Relaxed point defects in ZnMg3S4 (Pmn21)

Each is one defect in a periodic cell, named by the atoms that it adds and removes. Nearby atoms may have rearranged, and its site needn't be the most stable one. Unless it was free, the lattice is the bulk crystal's, which may come from another functional.

Mg in place of one S atom (Mg25S31Zn8, charge +4), relaxed in r2SCAN+rVV10:
64
Lattice="7.9212 6.8581 -6.396 7.9212 -6.8581 -6.396 -7.9212 6.8581 -6.396" pbc="T T T"
S 5.766 4.564 -16.888
S 9.9 4.521 -16.701
Mg 7.869 5.688 -16.037
Zn 3.97 5.747 -15.88
S 3.935 5.727 -13.604
S 7.861 5.688 -13.59
S 1.909 9.144 -13.596
S 9.83 2.089 -13.523
S 5.893 2.356 -13.5
S 1.933 2.324 -13.347
Mg 12.022 1.071 -13.013
Zn 7.715 1.198 -12.866
Mg 3.997 1.038 -12.797
Zn 0.019 1.074 -12.75
Mg 9.897 4.498 -12.847
Mg 1.883 4.753 -12.771
Mg 3.877 7.989 -12.754
Mg 2.072 11.422 -12.744
Mg 5.867 4.609 -12.648
Mg 9.793 -0.615 -12.087
S 7.924 1.027 -10.489
S 11.732 0.97 -10.538
Mg 1.941 2.234 -10.492
S -2.129 4.701 -10.52
S -0.159 7.985 -10.48
S 5.816 -2.339 -10.355
S 3.944 0.957 -10.36
S -0.169 1.117 -10.436
S 9.915 4.572 -10.419
S 9.971 -2.335 -10.322
S 1.952 4.607 -10.335
S 3.874 7.804 -10.306
S 5.855 4.54 -10.202
Mg -2.158 2.312 -9.715
Mg 7.923 5.732 -9.674
Zn 3.907 -1.23 -9.55
Mg 5.882 2.169 -9.564
Mg 9.843 2.273 -9.644
Mg -0.065 5.707 -9.567
Mg 1.899 9.041 -9.591
Mg 7.778 -1.21 -9.531
Zn 3.881 5.591 -9.516
Mg -2.005 9.18 -9.483
S 6.109 -4.768 -7.319
S -3.912 5.671 -7.301
S 3.966 -1.23 -7.227
S -2.03 2.269 -7.246
S 8.13 5.83 -7.244
S 7.744 -0.97 -7.11
S 5.827 2.311 -7.059
S 3.846 5.473 -7.099
S -0.021 5.828 -7.14
Mg 5.9 -2.534 -6.593
Mg 6.162 4.733 -6.597
Zn -0.494 0.872 -6.361
Zn 7.942 1.321 -6.412
Mg -1.938 4.576 -6.38
Mg 5.262 0.238 -5.797
Mg 3.866 3.41 -5.418
S -0.003 1.155 -4.159
S 3.89 1.233 -4.013
Mg -2.05 2.186 -3.343
Zn 3.848 -1.237 -3.185
Mg 1.854 2.209 -3.012

Mg in place of one S atom (Mg25S31Zn8, charge -2), relaxed in r2SCAN+rVV10:
64
Lattice="7.9212 6.8581 -6.396 7.9212 -6.8581 -6.396 -7.9212 6.8581 -6.396" pbc="T T T"
S 5.926 4.565 -16.691
S 9.873 4.634 -16.695
Mg 7.868 6.24 -16.289
Zn 4 5.693 -15.947
S 2.042 2.199 -13.768
S 7.93 5.836 -13.666
S 3.885 5.584 -13.61
S 5.981 2.215 -13.493
S 9.818 2.228 -13.519
S 1.903 9.097 -13.548
Mg 5.976 4.595 -12.867
Mg 9.888 4.597 -12.877
Zn 7.911 1.107 -12.778
Mg 3.869 7.863 -12.817
Mg 3.908 1.113 -12.726
Mg 11.883 1.128 -12.728
Mg 1.852 4.383 -12.694
Zn 0 7.969 -12.729
Mg 1.966 11.404 -12.733
Zn 0.016 2.77 -11.017
S 9.957 -2.189 -10.353
S 5.873 -2.146 -10.416
S 7.898 1.172 -10.426
S 5.966 4.586 -10.409
S 9.925 4.569 -10.415
S 0.003 7.843 -10.395
S 3.875 7.939 -10.403
S 11.984 1.077 -10.258
S -2.204 4.49 -10.266
S 2.327 4.62 -10.287
S 3.778 1.106 -10.25
Mg 0.047 5.356 -9.682
Zn 3.915 -1.144 -9.551
Mg 7.913 -1.101 -9.573
Mg 5.858 2.271 -9.611
Mg 9.934 2.261 -9.604
Mg 7.948 5.693 -9.616
Zn 4.137 5.784 -9.557
Mg -1.924 9.076 -9.553
Mg 1.918 9.122 -9.58
Mg -1.706 2.14 -9.33
Mg 1.763 2.379 -9.246
S 5.757 -4.611 -7.465
S 4.057 -1.262 -7.213
S 6.012 2.229 -7.153
S 7.915 5.648 -7.206
S -4.003 5.688 -7.201
S 4.012 5.708 -7.196
S 0.019 5.762 -7.215
S 7.924 -1.076 -7.149
S -1.982 2.217 -6.91
S 2.019 2.239 -6.847
Mg 7.795 -5.683 -6.582
Mg -1.973 4.611 -6.453
Mg 4.068 0.996 -6.372
Mg 2 4.631 -6.385
Mg 6.1 -2.508 -6.3
Zn 0.012 1.095 -6.322
Mg 5.949 4.536 -6.333
S 4.049 1.006 -3.95
S -0.003 1.141 -3.985
Mg -2.066 2.341 -3.464
Mg 2.069 2.29 -3.385
Zn 3.879 -1.181 -3.158

Mg in place of one S atom (Mg25S31Zn8, charge -4), relaxed in r2SCAN+rVV10:
64
Lattice="7.9212 6.8581 -6.396 7.9212 -6.8581 -6.396 -7.9212 6.8581 -6.396" pbc="T T T"
S 5.912 4.592 -16.706
S 9.929 4.592 -16.704
Mg 7.92 6.21 -16.233
Zn 3.973 5.68 -15.875
S 2.198 2.354 -14.055
S 3.825 5.555 -13.55
S 7.921 5.858 -13.615
S 1.872 9.085 -13.587
S 5.943 2.229 -13.484
S 9.903 2.227 -13.484
Mg 3.905 7.889 -12.971
Zn 7.922 1.29 -12.855
Mg 9.903 4.549 -12.907
Mg 5.939 4.55 -12.907
Mg 1.911 11.369 -12.768
Zn 0 7.947 -12.727
Mg 1.781 4.211 -12.546
Mg 2.518 0.873 -12.083
Mg 13.33 0.869 -12.085
Zn 0.001 1.575 -11.141
S 3.863 7.925 -10.525
S 5.897 -2.077 -10.44
S 9.943 -2.078 -10.44
S 7.921 1.188 -10.438
S 5.857 4.621 -10.437
S 9.982 4.621 -10.436
S 0 8.025 -10.4
S -2.184 4.688 -10.13
S 2.182 4.69 -10.133
S 3.891 1.102 -10.021
S 11.95 1.101 -10.025
Mg 7.919 5.649 -9.781
Mg 5.933 2.309 -9.662
Mg 9.91 2.31 -9.659
Mg -0.001 5.678 -9.63
Zn 3.946 -1.178 -9.478
Mg 7.92 -1.068 -9.511
Zn -4.08 5.858 -9.464
Zn 4.077 5.857 -9.462
Mg -2.002 9.128 -9.486
Mg 2.002 9.128 -9.485
Mg -1.695 2.311 -9.438
Mg 1.695 2.313 -9.436
S 5.73 -4.508 -7.66
S 7.918 5.612 -7.396
Mg 7.926 -5.523 -7.255
S 4.096 -1.305 -7.154
S 6.049 2.225 -7.193
S -0.002 5.859 -7.189
S 7.92 -1.141 -7.052
S -4.165 5.872 -7.108
S 4.162 5.87 -7.106
S -1.969 2.37 -6.925
S 1.969 2.37 -6.923
Mg 4.017 1.03 -6.579
Mg -2.072 4.816 -6.477
Mg 2.069 4.816 -6.477
Zn 0 1.178 -6.403
Mg 6.007 4.505 -6.374
Mg 6.143 -2.654 -6.146
S 4.059 1.067 -4.131
S 0.001 1.16 -4.014
Mg -2.103 2.386 -3.658
Mg 2.104 2.386 -3.658

Mg in place of one S atom (Mg25S31Zn8, charge -1, atomic moments summing to 0.3 μB), relaxed in r2SCAN+rVV10:
64
Lattice="7.9212 6.8581 -6.396 7.9212 -6.8581 -6.396 -7.9212 6.8581 -6.396" pbc="T T T"
S 5.933 4.602 -16.698
S 9.914 4.595 -16.698
Mg 7.926 6.05 -16.102
Zn 3.988 5.692 -15.959
S 2.122 2.236 -13.757
S 3.907 5.624 -13.617
S 7.919 5.783 -13.57
S 1.921 9.108 -13.55
S 6.014 2.224 -13.511
S 9.836 2.223 -13.507
Mg 3.978 1.09 -12.751
Zn 7.924 1.121 -12.753
Mg 1.896 4.453 -12.765
Mg 5.945 4.571 -12.817
Mg 9.891 4.571 -12.815
Mg 3.897 7.896 -12.8
Zn 0 8 -12.787
Mg 11.872 1.088 -12.749
Mg 1.967 11.415 -12.742
Zn -0.008 3.049 -11.105
S 5.873 -2.214 -10.375
S 9.968 -2.212 -10.383
S 7.923 1.17 -10.414
S 5.898 4.574 -10.363
S 9.942 4.577 -10.362
S 3.878 7.87 -10.375
S 0.001 7.963 -10.437
S 3.831 1.067 -10.292
S 12.015 1.068 -10.289
S -2.121 4.527 -10.29
S 2.109 4.519 -10.285
Zn 3.931 -1.165 -9.563
Mg 7.922 -1.12 -9.599
Mg 5.876 2.25 -9.602
Mg 9.969 2.252 -9.601
Mg -0.006 5.646 -9.614
Zn 4.004 5.685 -9.554
Mg 7.919 5.681 -9.583
Mg -1.953 9.123 -9.566
Mg 1.954 9.119 -9.562
Mg -1.702 2.102 -9.392
Mg 1.693 2.086 -9.407
S 5.811 -4.624 -7.353
S 4.007 -1.234 -7.222
S 7.92 -1.053 -7.167
S 5.999 2.251 -7.155
S -3.981 5.671 -7.209
S 3.981 5.669 -7.21
S -0.002 5.775 -7.167
S 7.921 5.732 -7.147
S -1.953 2.207 -6.968
S 1.947 2.205 -6.979
Mg 7.931 -5.598 -6.578
Mg 6.018 -2.398 -6.374
Mg 4.021 1.04 -6.41
Mg -1.978 4.577 -6.415
Mg 1.974 4.575 -6.424
Zn -0.001 1.078 -6.291
Mg 5.954 4.557 -6.345
S 4.043 1.02 -3.986
S 0.001 1.132 -3.96
Mg -2.069 2.279 -3.365
Mg 2.069 2.283 -3.372
Zn 3.911 -1.162 -3.158

Mg in place of one S atom (Mg25S31Zn8, charge -3, atomic moments summing to 0.3 μB), loosely relaxed in r2SCAN+rVV10:
64
Lattice="7.9212 6.8581 -6.396 7.9212 -6.8581 -6.396 -7.9212 6.8581 -6.396" pbc="T T T"
S 5.917 4.572 -16.7
S 9.929 4.568 -16.698
Mg 7.925 6.019 -15.981
Zn 3.999 5.709 -15.941
S 2.166 2.464 -13.988
S 3.944 5.668 -13.604
S 1.879 9.108 -13.571
S 5.932 2.212 -13.474
S 9.914 2.211 -13.471
S 7.922 5.826 -13.471
Zn 7.922 1.282 -12.854
Mg 3.924 7.969 -12.917
Mg 5.939 4.511 -12.85
Mg 9.905 4.511 -12.849
Mg 1.899 11.4 -12.769
Mg 1.976 4.496 -12.703
Zn 0 7.989 -12.728
Mg 2.608 0.883 -12.167
Mg 13.226 0.888 -12.171
Zn -0.002 1.195 -11.118
S 3.865 7.888 -10.481
S 5.888 -2.089 -10.431
S 9.956 -2.091 -10.431
S 7.921 1.19 -10.442
S 5.84 4.612 -10.401
S 10.002 4.614 -10.401
S 0.002 8.028 -10.404
S -2.098 4.579 -10.234
S 2.094 4.577 -10.235
S 3.92 1.115 -10.09
S 11.92 1.115 -10.09
Mg 7.921 5.662 -9.782
Mg 5.947 2.306 -9.638
Mg 9.895 2.307 -9.638
Mg -0.001 5.702 -9.639
Zn 3.924 -1.148 -9.542
Mg 7.922 -1.065 -9.545
Mg -1.712 2.158 -9.463
Mg 1.71 2.155 -9.463
Zn -3.997 5.772 -9.489
Zn 3.994 5.768 -9.492
Mg -1.999 9.115 -9.471
Mg 2.003 9.113 -9.468
S 5.753 -4.392 -7.595
S 7.92 5.656 -7.392
Mg 7.92 -5.487 -7.241
S 3.979 -1.189 -7.206
S 6.042 2.25 -7.175
S 0.001 5.858 -7.204
S 7.922 -1.096 -7.077
S -4.134 5.849 -7.141
S 4.133 5.848 -7.143
S -1.942 2.376 -6.954
S 1.942 2.375 -6.955
Mg 3.997 1.112 -6.519
Mg -2.052 4.808 -6.462
Mg 2.052 4.806 -6.462
Mg 6.021 4.542 -6.375
Mg 5.947 -2.363 -6.306
Zn 0 1.192 -6.347
S 4.057 1.033 -4.083
S 0 1.191 -3.961
Mg -2.119 2.384 -3.596
Mg 2.118 2.383 -3.592

Zn in place of one S atom (Mg24S31Zn9, charge +4), relaxed in r2SCAN+rVV10:
64
Lattice="7.9212 6.8581 -6.396 7.9212 -6.8581 -6.396 -7.9212 6.8581 -6.396" pbc="T T T"
Mg 8.004 5.608 -17.041
S 5.87 4.611 -16.715
S 10.099 4.567 -16.746
Zn 3.99 5.722 -15.927
S 9.843 2.329 -13.558
S 4.055 5.736 -13.615
S 2.008 9.105 -13.58
S 6.049 2.318 -13.536
S 2.019 2.3 -13.271
S 7.944 5.97 -13.276
Mg 4.168 1.026 -12.793
Mg 11.773 1.093 -12.832
Zn 7.943 1.221 -12.781
Mg 2.011 4.787 -12.789
Zn 0.097 8.08 -12.782
Mg 2.202 11.348 -12.782
Mg 5.964 4.572 -12.718
Mg 9.952 4.606 -12.733
Mg 3.967 7.984 -12.745
Mg -2.082 2.406 -10.612
Mg 2.124 2.351 -10.619
S 7.971 1.194 -10.467
S 0.019 8.08 -10.467
S 4.059 1.042 -10.355
S 11.855 1.021 -10.389
S -2.011 4.757 -10.409
S 5.95 -2.266 -10.291
S 9.975 -2.268 -10.26
S 0.012 1.177 -10.349
S 5.94 4.636 -10.281
S 9.976 4.635 -10.299
S 2.056 4.694 -10.348
S 4.026 7.943 -10.3
Zn 4.035 -1.136 -9.591
Mg 7.941 -1.047 -9.588
Mg 5.995 2.29 -9.627
Mg 9.939 2.294 -9.612
Zn -3.957 5.736 -9.578
Zn 4.003 5.723 -9.612
Mg 0.029 5.817 -9.615
Mg 2.004 9.123 -9.593
Mg -1.927 9.164 -9.552
Mg 7.966 5.59 -9.363
Zn -0.621 0.749 -8.272
S 3.954 -1.132 -7.261
S -3.842 5.658 -7.268
S 3.969 5.693 -7.274
S 7.96 -0.974 -7.177
S 6.086 2.292 -7.189
S -0.002 5.857 -7.175
S 5.979 -4.554 -6.876
S -1.757 2.191 -6.935
S 7.976 5.708 -6.857
Zn 7.958 -5.718 -6.738
Mg 6.002 -2.118 -6.452
Mg 5.83 4.52 -6.35
Mg -1.881 4.614 -6.332
Mg 4.461 0.907 -6.19
Mg 1.977 5.08 -6.184
Zn -0.559 0.858 -5.501
S 3.957 1.126 -3.881
S -0.001 1.157 -3.394
Mg 2.092 2.347 -2.998
Mg -2.089 2.375 -2.97

Zn in place of one S atom (Mg24S31Zn9, charge -2), relaxed in r2SCAN+rVV10:
64
Lattice="7.9212 6.8581 -6.396 7.9212 -6.8581 -6.396 -7.9212 6.8581 -6.396" pbc="T T T"
S 5.911 4.606 -16.711
S 9.927 4.606 -16.714
Zn 3.998 5.706 -15.933
Mg 7.921 5.736 -15.926
S 3.935 5.718 -13.602
S 1.947 2.161 -13.496
S 5.962 2.396 -13.493
S 9.91 2.434 -13.493
S 7.918 5.736 -13.474
S 1.968 9.169 -13.479
Mg 1.896 4.577 -12.949
Mg 4.065 1.076 -12.788
Mg 11.782 1.076 -12.798
Mg 2.073 11.487 -12.762
Zn -0.001 1.11 -12.741
Mg 5.885 4.641 -12.687
Mg 9.965 4.675 -12.684
Mg 3.906 7.951 -12.698
Zn 7.965 1.279 -12.619
Mg 7.937 -0.987 -10.482
S -2.047 4.552 -10.488
S 2.029 4.555 -10.495
S 0 8.036 -10.547
S -0.004 1.147 -10.399
S 5.802 -2.305 -10.275
S 3.962 1.058 -10.34
S 11.872 1.055 -10.348
S 3.916 7.917 -10.257
S 10.053 -2.328 -10.236
S 7.923 1.472 -10.237
S 5.816 4.689 -10.241
S 10.011 4.694 -10.238
Mg -1.995 2.286 -9.608
Mg 1.986 2.293 -9.606
Mg -0.01 5.712 -9.625
Zn 3.928 -1.159 -9.548
Mg 5.851 2.355 -9.508
Mg 9.991 2.359 -9.504
Zn -3.825 5.7 -9.501
Zn 3.806 5.693 -9.503
Mg 7.91 5.742 -9.542
Mg -1.915 9.125 -9.529
Mg 1.916 9.124 -9.529
S 7.92 -1.027 -7.376
S 4 -1.133 -7.217
S -1.97 2.076 -7.164
S 1.973 2.072 -7.162
S -3.723 5.61 -7.165
S 3.707 5.606 -7.162
S 5.981 -4.688 -7.11
S 5.953 2.316 -7.087
S 7.915 5.753 -7.098
Zn 0.031 6.032 -7.136
Mg 6.027 -2.278 -6.541
Zn 7.92 1.118 -6.483
Zn -0.001 1.101 -6.38
Mg 5.837 4.63 -6.365
Mg 4.022 1.094 -6.307
Mg -1.652 4.327 -6.311
Mg 1.657 4.302 -6.258
S -0.004 1.164 -4.021
S 4.007 1.06 -3.864
Mg 2.001 2.233 -3.131
Mg -2.003 2.259 -3.145

Zn in place of one S atom (Mg24S31Zn9, charge -4), relaxed in r2SCAN+rVV10:
64
Lattice="7.9212 6.8581 -6.396 7.9212 -6.8581 -6.396 -7.9212 6.8581 -6.396" pbc="T T T"
S 5.882 4.6 -16.735
S 9.972 4.579 -16.737
Mg 7.939 5.769 -16.009
Zn 4.019 5.797 -15.908
S 1.894 2.193 -13.754
S 5.875 2.258 -13.557
S 7.8 5.529 -13.591
S 3.913 5.687 -13.58
S 9.874 2.378 -13.453
S 1.829 9.113 -13.533
Mg 1.924 4.452 -12.956
Mg 3.845 1.013 -12.919
Mg 9.923 4.737 -12.786
Mg 2.066 11.441 -12.8
Zn 7.853 1.324 -12.739
Mg 11.929 1.259 -12.745
Mg 5.83 4.518 -12.726
Mg 3.779 7.937 -12.699
Zn -0.059 8.005 -12.713
S 0.02 1.137 -10.554
S 6 -2.309 -10.47
S 3.915 1.027 -10.455
S 2.068 4.633 -10.518
S 7.879 1.276 -10.385
S -0.034 7.997 -10.372
S 11.955 1.149 -10.314
S -1.991 4.602 -10.287
S 5.837 4.558 -10.288
S 9.967 4.608 -10.333
S 3.861 7.965 -10.269
S 9.99 -2.031 -10.214
Zn 4.055 -1.18 -9.684
Mg 7.889 -1.046 -9.602
Mg 5.802 2.239 -9.553
Mg 9.937 2.292 -9.579
Zn 3.903 5.712 -9.585
Mg -2.087 9.104 -9.607
Mg -1.825 2.288 -9.467
Mg 0.092 5.646 -9.487
Zn -3.946 5.743 -9.461
Mg 7.906 5.655 -9.504
Mg 1.906 9.158 -9.492
Mg 1.945 2.325 -9.433
S 4.01 -1.131 -7.314
S 4.098 5.896 -7.256
S -3.851 5.579 -7.189
S 6.013 -4.494 -7.123
S 7.897 -1.034 -7.149
S -2.151 2.018 -7.113
S 5.974 2.222 -7.123
S 7.931 5.703 -7.081
S 0.132 6.059 -7.108
Zn 1.582 2.54 -7.012
Mg 3.694 1.287 -6.556
Zn 7.964 -5.703 -6.489
Zn 0.064 0.925 -6.444
Mg -0.717 3.825 -6.351
Mg 5.9 4.539 -6.386
Mg 5.938 -2.199 -6.325
Mg 2.145 4.788 -6.326
Mg 1.829 2.337 -4.391
S 3.954 0.997 -4.007
S -0.206 0.991 -3.92
Mg -2.029 2.294 -3.16

Zn in place of one S atom (Mg24S31Zn9, charge -1, atomic moments summing to 0.3 μB), relaxed in r2SCAN+rVV10:
64
Lattice="7.9212 6.8581 -6.396 7.9212 -6.8581 -6.396 -7.9212 6.8581 -6.396" pbc="T T T"
S 5.889 4.618 -16.745
S 9.955 4.618 -16.743
Zn 3.972 5.707 -15.968
Mg 7.921 5.731 -15.963
S 3.908 5.731 -13.633
S 1.941 2.161 -13.513
S 5.908 2.462 -13.505
S 9.925 2.456 -13.504
S 7.921 5.747 -13.509
S 1.938 9.166 -13.526
Mg 1.954 4.532 -12.889
Mg 4.054 1.082 -12.789
Mg 11.786 1.082 -12.79
Zn 7.911 1.35 -12.806
Mg 2.076 11.487 -12.793
Zn 0 1.111 -12.735
Mg 5.88 4.707 -12.7
Mg 9.96 4.701 -12.7
Mg 3.882 7.96 -12.723
S 0.002 8.063 -10.496
S 0 1.154 -10.4
S 7.922 1.307 -10.379
S -2.042 4.545 -10.44
S 2.053 4.542 -10.445
S 5.868 -2.306 -10.254
S 9.976 -2.304 -10.26
S 3.98 1.053 -10.344
S 11.865 1.057 -10.347
S 5.853 4.672 -10.254
S 9.995 4.672 -10.254
S 3.915 7.905 -10.279
Mg 0.007 5.711 -9.77
Mg 7.922 -1.05 -9.731
Zn 3.95 -1.153 -9.567
Mg -1.999 2.26 -9.584
Mg 2.001 2.259 -9.587
Mg 5.913 2.322 -9.568
Mg 9.931 2.322 -9.568
Zn -3.856 5.688 -9.504
Zn 3.863 5.688 -9.504
Mg 7.924 5.761 -9.541
Mg -1.951 9.16 -9.532
Mg 1.954 9.159 -9.531
S 4.014 -1.133 -7.232
S 7.923 -1.042 -7.218
S -3.716 5.62 -7.171
S 3.717 5.619 -7.172
Zn -0.002 6.049 -7.19
S 5.98 -4.697 -7.113
S -1.974 2.083 -7.144
S 1.979 2.079 -7.147
S 5.982 2.306 -7.13
S 7.922 5.762 -7.1
Mg 5.971 -2.327 -6.489
Zn 0.002 1.094 -6.39
Zn 7.921 1.191 -6.424
Mg 5.847 4.628 -6.399
Mg 4.04 1.097 -6.325
Mg -1.683 4.327 -6.287
Mg 1.682 4.323 -6.296
S 0 1.17 -4.034
S 4.009 1.048 -3.881
Mg 2.006 2.231 -3.152
Mg -2.005 2.229 -3.149

Zn in place of one S atom (Mg24S31Zn9, charge -3, atomic moments summing to 0.4 μB), relaxed in r2SCAN+rVV10:
64
Lattice="7.9212 6.8581 -6.396 7.9212 -6.8581 -6.396 -7.9212 6.8581 -6.396" pbc="T T T"
S 5.878 4.634 -16.733
S 9.976 4.597 -16.744
Mg 7.943 5.793 -16.011
Zn 3.999 5.778 -15.895
S 1.899 2.221 -13.786
S 5.871 2.268 -13.584
S 7.814 5.547 -13.587
S 3.902 5.7 -13.57
S 9.853 2.337 -13.484
S 1.866 9.126 -13.548
Mg 3.85 1.024 -12.937
Mg 1.934 4.458 -12.89
Zn 0.088 1.175 -12.824
Mg 11.909 1.238 -12.75
Zn 7.831 1.305 -12.773
Mg 9.911 4.686 -12.795
Mg 2.073 11.453 -12.805
Mg 5.836 4.526 -12.744
Mg 3.862 7.983 -12.745
S 3.95 1.023 -10.467
S 0.087 1.205 -10.473
S 6.01 -2.329 -10.436
S 7.896 1.242 -10.418
S 2.041 4.612 -10.444
S -0.053 8.048 -10.419
S 10 -2.064 -10.294
S 11.924 1.127 -10.321
S 5.83 4.548 -10.303
S -2.011 4.62 -10.313
S 9.95 4.617 -10.34
S 3.862 7.967 -10.304
Zn 4.053 -1.184 -9.705
Mg 7.919 -1.063 -9.589
Mg 5.844 2.23 -9.572
Mg -1.89 2.291 -9.551
Mg 9.924 2.3 -9.592
Mg 0.041 5.734 -9.565
Zn 3.91 5.72 -9.603
Mg -2.104 9.137 -9.633
Mg 7.886 5.62 -9.468
Zn -3.969 5.753 -9.489
Mg 1.906 9.167 -9.529
Mg 2.083 2.316 -9.376
S 4.003 -1.187 -7.338
S 4.091 5.879 -7.273
S -2.017 1.998 -7.169
S -3.845 5.592 -7.216
S 0.056 6.034 -7.165
S 6.024 -4.524 -7.067
S 7.92 -1.035 -7.143
S 5.96 2.23 -7.137
S 7.936 5.731 -7.045
Zn 1.577 2.505 -6.911
Mg 3.712 1.184 -6.597
Zn 7.877 1.169 -6.362
Mg 5.908 4.55 -6.382
Mg 2.08 4.848 -6.405
Mg 5.952 -2.207 -6.346
Zn 0.088 0.862 -6.267
Mg -0.793 3.878 -6.263
Mg 1.784 2.305 -4.178
S 3.927 1.023 -4.057
S -0.253 0.969 -3.852
Mg -2.069 2.285 -3.095

One interstitial Mg atom (Mg61S80Zn20, charge +2), relaxed in r2SCAN+rVV10:
161
Lattice="-15.8424 0 0 -7.9212 -6.8581 12.7921 -7.9212 13.7161 6.396" pbc="T T T"
S -15.847 1.174 2.339
S -13.832 4.675 2.307
S -11.87 1.065 2.428
S -3.966 1.051 2.449
S -7.912 1.17 2.361
S -9.944 4.589 2.441
S -5.89 4.586 2.434
S -17.903 4.573 2.452
Zn -11.881 -1.166 3.203
Zn -3.952 -1.153 3.242
Mg -15.839 -1.122 3.188
Mg -7.92 -1.108 3.218
Mg -17.847 2.244 3.218
Mg -13.849 2.251 3.155
Mg -9.896 2.255 3.212
Mg -5.926 2.268 3.222
Zn -11.812 5.668 3.235
Mg -7.899 5.736 3.197
Zn -3.99 5.689 3.226
Mg -15.932 5.677 3.275
S -11.878 -1.177 5.542
S -11.898 5.697 5.528
S -3.956 -1.165 5.59
S -15.841 -1.07 5.637
S -13.909 2.283 5.585
S -19.809 5.676 5.555
S -7.914 5.781 5.636
S -21.836 9.086 5.633
S -17.744 9.081 5.628
S -9.871 9.076 5.61
S -7.916 -1.063 5.673
S -17.764 2.254 5.663
S -9.844 2.257 5.657
S -5.984 2.25 5.676
S -15.829 5.798 5.669
S -13.905 9.123 5.686
Mg -17.809 -2.272 6.427
Mg -13.866 -2.286 6.386
Mg -9.894 -2.276 6.412
Mg -5.944 -2.264 6.436
Mg -19.794 1.111 6.424
Zn -15.819 1.144 6.369
Mg -11.891 1.105 6.354
Zn -7.916 1.149 6.415
Mg -17.819 4.582 6.395
Mg -13.865 4.57 6.417
Mg -9.891 4.586 6.377
Mg -5.949 4.573 6.419
Mg -19.798 7.958 6.391
Mg -11.88 7.965 6.433
Zn -7.923 7.993 6.396
Mg -21.79 11.405 6.391
Mg -17.784 11.402 6.407
Mg -9.915 11.395 6.406
Mg -13.869 11.465 6.439
Zn -15.835 8.016 6.452
S -15.801 1.157 8.708
S -23.765 8.038 8.733
S -13.804 -2.27 8.838
S -11.888 1.045 8.802
S -7.915 1.171 8.779
S -17.867 4.636 8.827
S -13.799 4.598 8.845
S -9.951 4.624 8.816
S -19.798 7.922 8.835
S -15.833 8.047 8.771
S -21.727 11.459 8.833
S -17.867 11.461 8.848
S -9.958 11.459 8.849
S -21.732 -2.29 8.919
S -9.94 -2.26 8.872
S -17.899 -2.247 8.896
S -19.781 1.073 8.906
S -21.727 4.588 8.873
S -11.878 7.931 8.864
S -13.804 11.47 8.877
Mg -21.76 -4.678 9.503
Mg -17.76 2.313 9.502
Mg -9.939 2.296 9.501
Mg -17.825 -4.594 9.591
Mg -13.847 -4.591 9.595
Mg -9.911 -4.597 9.588
Zn -11.886 -1.16 9.589
Zn -19.824 -1.147 9.617
Mg -15.829 -1.113 9.574
Mg -7.92 -1.11 9.585
Mg -21.772 2.274 9.598
Mg -13.835 2.272 9.583
Zn -19.798 5.717 9.603
Zn -11.876 5.712 9.597
Mg -23.761 5.763 9.575
Mg -15.827 5.761 9.583
Mg -21.772 9.135 9.587
Mg -17.836 9.142 9.61
Mg -9.898 9.144 9.613
Mg -13.846 9.152 9.627
S -11.861 -1.185 11.938
S -17.57 2.376 11.948
S -19.803 5.664 11.945
S -11.885 5.701 11.932
S -21.823 -4.851 11.953
S -17.776 -4.594 12.041
S -13.912 -4.607 12.041
S -9.831 -4.606 12.039
S -15.862 -1.068 12.028
S -13.88 2.261 12.029
S -9.953 2.326 11.972
S -23.746 5.78 12.026
S -15.804 5.832 12.023
S -21.833 9.106 12.034
S -19.915 -1.108 12.053
S -23.674 -1.048 12.111
S -21.808 2.159 12.12
S -25.675 9.124 12.057
S -17.776 9.12 12.053
S -13.905 9.139 12.074
Mg -21.799 -2.61 12.591
Mg -19.52 1.265 12.578
Zn -23.966 1.266 12.671
Zn -23.815 -5.805 12.799
Mg -19.737 -5.848 12.778
Zn -15.835 -5.702 12.814
Mg -11.879 -5.749 12.793
Mg -17.829 -2.28 12.79
Mg -13.872 -2.287 12.777
Mg -9.895 -2.3 12.808
Zn -15.762 1.13 12.796
Mg -11.91 1.079 12.791
Mg -25.742 4.646 12.795
Mg -21.786 4.585 12.811
Mg -13.86 4.588 12.79
Mg -17.771 4.666 12.793
Zn -23.753 8.004 12.797
Mg -19.807 7.961 12.779
Zn -15.84 8.034 12.797
Mg -11.868 7.977 12.771
Mg -21.791 -0.002 13.801
S -19.879 1.039 15.097
S -23.676 1.111 15.09
S -15.85 1.153 15.128
S -23.757 8.028 15.138
S -15.865 7.987 15.135
S -11.854 1.039 15.23
S -25.762 4.565 15.231
S -21.729 4.624 15.245
S -17.895 4.577 15.228
S -13.805 4.573 15.232
S -27.681 7.866 15.215
S -19.801 7.911 15.228
Mg -25.749 2.263 15.992
Mg -17.82 2.273 15.972
Mg -13.844 2.256 15.986
Zn -27.715 5.657 15.993
Zn -19.788 5.722 16.024
Mg -15.843 5.708 15.98
Mg -23.767 5.766 16.004
Mg -21.758 2.376 16.083
S -27.699 5.607 18.328
S -19.801 5.683 18.353
S -15.864 5.722 18.425
S -23.761 5.799 18.444
